Relaxed point defects in Sc2Si2O7 (Fd-3m)

Each is one defect in a periodic cell, named by the atoms that it adds and removes. Nearby atoms may have rearranged, and its site needn't be the most stable one. Unless it was free, the lattice is the bulk crystal's, which may come from another functional.

One interstitial K atom (KO56Sc16Si16, charge +1), loosely relaxed in r2SCAN:
89
Lattice="0 9.2863 0 -9.2863 0 0 0 0 9.2863" pbc="T T T"
Sc -0.124 0.042 0.027
Sc -4.598 4.515 0.034
Si -0.012 4.616 0.022
O -1.195 3.442 0.603
O -5.828 8.087 0.622
O -1.799 0.912 0.896
O -3.727 2.832 0.89
O -5.461 1.094 1.075
O -6.258 5.8 1.134
O -8.108 7.652 1.134
O -3.53 8.451 1.076
O -8.194 1.193 1.173
O -8.147 3.999 1.238
O -3.432 5.718 1.177
O -0.632 5.78 1.23
O -5.866 3.467 1.603
O -1.155 8.06 1.606
Si -4.808 2.255 2.24
Sc -4.683 6.919 2.242
Si -2.375 9.113 2.24
Sc -6.978 9.211 2.202
Si -6.911 4.701 2.32
Si -9.213 7.009 2.32
Sc -8.906 2.512 2.494
K -2.165 2.472 2.463
Sc -2.099 5.007 2.487
O -3.73 0.901 2.814
O -8.05 5.866 3.042
O -1.198 0.611 3.424
O -5.869 1.617 3.45
O -4.032 3.429 3.42
O -5.722 5.354 3.444
O -3.009 8.047 3.448
O -5.787 8.127 3.412
O -8.557 8.196 3.444
O -1.058 6.396 3.549
O -7.523 3.572 3.554
O -0.913 3.716 3.701
O -8.153 1.257 3.983
O -3.379 5.768 3.97
Sc -4.599 0.048 4.499
Si -0.014 0.038 4.598
Si -4.595 4.611 4.595
Si -6.916 2.336 4.684
Sc -6.895 7.042 4.667
Si -2.289 7.001 4.682
Sc -9.099 4.793 4.769
Sc -2.104 2.513 4.996
O -5.726 3.461 5.339
O -1.165 8.19 5.337
O -3.434 1.196 5.701
O -6.26 1.151 5.785
O -0.637 1.245 5.765
O -3.382 3.989 5.756
O -5.269 5.781 5.764
O -1.571 5.86 5.845
O -3.475 7.652 5.785
O -8.131 8.644 5.765
O -8.052 3.059 5.851
O -7.989 5.927 5.911
O -5.817 8.096 6.237
O -1.06 3.565 6.383
Sc -4.686 2.253 6.907
Si -4.656 6.937 6.919
Sc -2.39 9.221 6.905
Si -6.973 9.255 6.923
Si -9.215 2.339 6.994
Sc -6.885 4.682 7.016
Si -2.289 4.699 6.988
Sc -9.239 7.024 7.015
O -8.109 1.151 7.633
O -3.473 5.804 7.633
O -1.156 1.624 8.046
O -3.008 3.468 8.037
O -5.828 0.639 8.07
O -5.786 3.429 8.112
O -5.815 6.253 8.08
O -7.661 8.096 8.08
O -3.988 8.085 8.066
O -1.203 8.129 8.11
O -8.558 3.461 8.181
O -1.164 5.355 8.175
O -3.531 1.094 8.437
O -8.129 5.781 8.627
Si -2.375 2.257 9.101
Sc -6.981 2.223 9.192
Si -6.972 6.939 9.238
Sc -2.398 6.927 9.197
Si -4.679 9.23 9.213
